Relaxed point defects in ZrCr4N5 (C2/m)

Each is one defect in a periodic cell, named by the atoms that it adds and removes. Nearby atoms may have rearranged, and its site needn't be the most stable one. Unless it was free, the lattice is the bulk crystal's, which may come from another functional.

One interstitial H atom (Cr24HN30Zr6, net moment 0.1 μB), relaxed in r2SCAN with the lattice free:
61
Lattice="-3.5993 3.0445 6.4002 0.0025 9.1382 -0.001 -6.3709 3.0451 -6.4434" pbc="T T T"
N -5.445 3.044 -4.493
N -5.44 6.093 -4.476
N -5.439 9.139 -4.482
Cr -6.798 4.543 -3.811
Cr -6.797 7.636 -3.804
Cr -6.818 10.664 -3.824
Cr -4.558 3.048 -2.69
Cr -4.553 6.092 -2.686
Cr -4.555 9.135 -2.685
N -5.917 4.558 -2.015
N -5.913 7.625 -2.006
N -5.931 10.658 -2.027
Cr -2.342 1.523 -1.36
Cr -2.34 4.569 -1.363
Cr -2.34 7.615 -1.361
Cr -7.326 9.136 -1.384
Cr -7.324 12.182 -1.385
Cr -7.215 6.092 -1.232
N -8.542 7.617 -0.763
N -8.539 13.701 -0.762
N -3.573 3.039 -0.748
N -3.557 6.096 -0.727
N -3.556 9.139 -0.731
N -8.54 10.66 -0.75
Zr -5.003 10.658 -0.056
Zr -0.001 3.05 0.003
Zr -4.982 4.565 -0.037
Zr -4.974 7.62 -0.026
N -6.43 12.185 0.647
N -1.442 1.518 0.66
N -1.443 4.572 0.673
N -6.401 6.092 0.708
N -1.441 7.618 0.662
N -6.431 9.135 0.651
Cr -2.685 3.043 1.241
Cr -2.656 6.094 1.288
Cr -7.643 7.612 1.274
Cr -2.657 9.137 1.284
Cr -7.643 10.66 1.278
Cr -7.641 13.708 1.28
N -4.063 4.578 1.926
N -4.052 7.619 1.942
N -4.072 10.648 1.915
Cr -5.434 6.096 2.61
Cr -5.443 9.134 2.594
Cr -5.43 12.181 2.6
N -1.758 3.045 3.039
N -1.807 6.104 3.176
N -6.797 7.617 3.157
N -1.805 9.128 3.173
N -6.791 10.661 3.156
N -6.789 13.699 3.159
Cr -3.25 4.706 3.715
Cr -3.171 7.614 3.74
Cr -3.251 10.526 3.705
H -2.274 3.042 3.935
N -4.555 6.103 4.426
N -4.565 9.123 4.408
N -4.535 12.183 4.385
Zr -3.604 3.045 6.355
Zr -3.601 9.135 6.395
